Relaxed structures: I4/mmm NbGa3(101) on Fm-3m Cu(110)

2 cells of NbGa3(101) on 4 of Cu(110), with [11-1] along [1-10]; the film is strained by +2.6% and −1.9% in the plane and +0.0% along its normal. The learned potential PET-MAD placed the film on the substrate, for up to three pairs of terminations. DFT then relaxed up to 6 Å on each side of the interface, with the rest of the substrate held and the rest of the film rigid, and the same atoms of each slab alone.

The interface (40 Cu, 24 Ga and 8 Nb atoms), relaxed in r2SCAN+rVV10:
72
Lattice="-5.0479 0 0 -2.5239 -7.1388 0 0 0 38.4" pbc="T T F"
Cu -6.306 -5.356 6.631
Cu -3.782 -5.356 6.631
Cu -3.782 -1.787 6.631
Cu -1.258 -1.787 6.631
Cu -5.044 -3.571 7.766
Cu -2.52 -3.571 7.766
Cu -5.044 -0.002 7.766
Cu -2.52 -0.002 7.766
Cu -6.305 -5.354 9.064
Cu -3.781 -5.354 9.064
Cu -3.781 -1.784 9.064
Cu -1.257 -1.784 9.064
Cu -5.046 -3.57 10.299
Cu -2.523 -3.57 10.299
Cu -5.046 0 10.299
Cu -2.523 0 10.299
Cu -6.31 -5.354 11.537
Cu -3.786 -5.354 11.537
Cu -3.786 -1.785 11.537
Cu -1.262 -1.785 11.537
Cu -5.053 -7.135 12.821
Cu -2.526 -7.136 12.794
Cu -5.049 -3.579 12.802
Cu -2.528 -3.58 12.815
Cu -6.316 -5.356 14.084
Cu -3.796 -5.361 14.096
Cu -3.781 -1.794 14.058
Cu -1.275 -1.791 14.066
Cu -2.532 -7.119 15.276
Cu -5.062 -3.597 15.307
Cu -5.053 -7.083 15.372
Cu -2.542 -3.638 15.352
Cu -3.765 -1.798 16.496
Cu -1.367 -1.82 16.524
Cu -6.293 -5.36 16.698
Cu -3.788 -5.34 16.77
Cu -5.128 -0.238 17.65
Cu -5.08 -3.402 17.761
Cu -5.077 -7.099 18.007
Cu -2.45 -3.568 17.958
Ga -2.242 -5.669 19.132
Ga -3.666 -1.93 19.101
Nb -4.742 -4.725 19.923
Nb -1.018 -1.169 19.975
Ga -2.168 -3.607 20.664
Ga -3.398 -0.031 20.752
Ga -3.369 -6.205 21.597
Ga -4.646 -2.651 21.597
Ga -5.942 -5.15 22.482
Ga -2.164 -1.622 22.493
Nb -3.39 -4.176 23.372
Nb -4.66 -0.611 23.374
Ga -4.621 -6.705 24.201
Ga -5.877 -3.135 24.212
Ga -2.057 -5.686 25.087
Ga -3.319 -2.117 25.087
Ga -4.552 -4.642 25.955
Ga -0.766 -1.072 25.955
Nb -1.988 -3.618 26.822
Nb -3.25 -0.048 26.822
Ga -3.213 -6.166 27.691
Ga -4.475 -2.597 27.691
Ga -5.685 -5.123 28.577
Ga -1.899 -1.554 28.577
Ga -3.119 -4.081 29.371
Ga -4.381 -0.512 29.371
Nb -4.356 -6.638 30.294
Nb -5.618 -3.068 30.294
Ga -6.703 -5.58 31.264
Ga -2.917 -2.01 31.264
Ga -3.849 -4.399 31.893
Ga -5.111 -0.829 31.893

The strained slab of I4/mmm NbGa3(101) alone (24 Ga and 8 Nb atoms), relaxed in r2SCAN+rVV10:
32
Lattice="-5.0479 0 0 -2.5239 -7.1388 0 0 0 25.92" pbc="T T F"
Ga -2.336 -5.792 6.576
Ga -3.598 -2.222 6.576
Nb -4.684 -4.701 7.485
Nb -0.898 -1.132 7.485
Ga -2.066 -3.64 8.043
Ga -3.328 -0.071 8.044
Ga -3.301 -6.201 9.103
Ga -4.563 -2.632 9.103
Ga -5.925 -5.203 9.937
Ga -2.139 -1.634 9.937
Nb -3.377 -4.195 10.889
Nb -4.639 -0.626 10.889
Ga -4.602 -6.73 11.675
Ga -5.864 -3.161 11.676
Ga -2.034 -5.705 12.586
Ga -3.296 -2.135 12.586
Ga -4.529 -4.66 13.454
Ga -0.744 -1.091 13.454
Nb -1.965 -3.636 14.321
Nb -3.227 -0.067 14.321
Ga -3.19 -6.185 15.19
Ga -4.452 -2.615 15.19
Ga -5.663 -5.142 16.076
Ga -1.877 -1.572 16.076
Ga -3.096 -4.1 16.87
Ga -4.358 -0.53 16.87
Nb -4.333 -6.656 17.793
Nb -5.595 -3.087 17.793
Ga -6.68 -5.598 18.763
Ga -2.894 -2.029 18.763
Ga -3.826 -4.417 19.392
Ga -5.088 -0.848 19.392

The interface (40 Cu, 24 Ga and 8 Nb atoms), relaxed in r2SCAN+rVV10:
72
Lattice="-5.0479 0 0 -2.5239 -7.1388 0 0 0 38.4" pbc="T T F"
Cu -6.306 -5.356 6.559
Cu -3.782 -5.356 6.559
Cu -3.782 -1.787 6.559
Cu -1.258 -1.787 6.559
Cu -5.044 -3.571 7.694
Cu -2.52 -3.571 7.694
Cu -5.044 -0.002 7.694
Cu -2.52 -0.002 7.694
Cu -6.305 -5.354 8.991
Cu -3.781 -5.354 8.991
Cu -3.781 -1.784 8.991
Cu -1.257 -1.784 8.991
Cu -5.046 -3.57 10.226
Cu -2.523 -3.57 10.226
Cu -5.046 0 10.226
Cu -2.523 0 10.226
Cu -6.31 -5.354 11.465
Cu -3.786 -5.354 11.465
Cu -3.786 -1.785 11.465
Cu -1.262 -1.785 11.465
Cu -5.054 -7.138 12.733
Cu -5.056 -3.569 12.734
Cu -2.533 -3.568 12.745
Cu -5.046 -0.007 12.746
Cu -6.32 -5.356 13.991
Cu -3.792 -5.359 13.972
Cu -3.795 -1.786 14.002
Cu -1.274 -1.786 13.977
Cu -5.036 -3.568 15.232
Cu -2.548 -0.014 15.233
Cu -2.561 -7.136 15.282
Cu -2.531 -3.57 15.269
Cu -6.313 -5.372 16.483
Cu -3.785 -5.341 16.46
Cu -1.258 -1.842 16.458
Cu -3.838 -1.732 16.543
Cu -2.335 -0.108 17.716
Cu -5.22 -3.67 17.755
Cu -2.714 -3.414 17.849
Cu -7.355 -6.968 17.926
Ga -4.013 -5.348 18.891
Ga -0.867 -1.807 18.949
Ga -3.341 -0.967 19.744
Ga -1.753 -4.521 19.817
Nb -4.375 -3.422 20.7
Nb -3.128 -6.999 20.754
Ga -5.594 -6.036 21.48
Ga -1.839 -2.423 21.502
Ga -3.059 -4.934 22.417
Ga -4.313 -1.387 22.421
Ga -5.567 -3.945 23.261
Ga -1.788 -0.369 23.276
Nb -6.799 -6.47 24.146
Nb -3.007 -2.9 24.157
Ga -4.242 -5.454 25.015
Ga -5.504 -1.884 25.015
Ga -1.682 -4.415 25.877
Ga -2.944 -0.845 25.877
Ga -2.915 -6.94 26.744
Ga -4.177 -3.371 26.744
Nb -5.401 -5.923 27.566
Nb -1.615 -2.354 27.566
Ga -2.853 -4.931 28.507
Ga -4.115 -1.362 28.507
Ga -5.434 -3.909 29.325
Ga -1.648 -0.34 29.325
Ga -6.664 -6.472 30.422
Ga -2.878 -2.902 30.422
Nb -4.058 -5.413 30.979
Nb -5.32 -1.844 30.979
Ga -6.378 -4.326 31.91
Ga -2.593 -0.756 31.91

The strained slab of I4/mmm NbGa3(101) alone (24 Ga and 8 Nb atoms), relaxed in r2SCAN+rVV10:
32
Lattice="-5.0479 0 0 -2.5239 -7.1388 0 0 0 25.92" pbc="T T F"
Ga -5.021 -5.759 6.512
Ga -1.236 -2.189 6.511
Ga -2.097 -4.555 7.203
Ga -3.36 -0.986 7.201
Nb -3.136 -7.007 8.16
Nb -4.398 -3.438 8.16
Ga -5.624 -6 9.054
Ga -1.839 -2.431 9.054
Ga -3.081 -4.962 9.881
Ga -4.343 -1.393 9.881
Ga -5.565 -3.935 10.739
Ga -1.779 -0.366 10.739
Nb -6.786 -6.472 11.614
Nb -3 -2.903 11.614
Ga -4.232 -5.455 12.489
Ga -5.494 -1.886 12.489
Ga -1.672 -4.417 13.351
Ga -2.934 -0.847 13.351
Ga -2.905 -6.942 14.219
Ga -4.167 -3.372 14.219
Nb -5.391 -5.925 15.04
Nb -1.605 -2.356 15.04
Ga -2.843 -4.933 15.982
Ga -4.105 -1.364 15.982
Ga -5.423 -3.911 16.799
Ga -1.637 -0.342 16.799
Ga -6.654 -6.474 17.896
Ga -2.868 -2.904 17.896
Nb -4.048 -5.415 18.453
Nb -5.309 -1.845 18.453
Ga -6.368 -4.327 19.385
Ga -2.582 -0.758 19.385
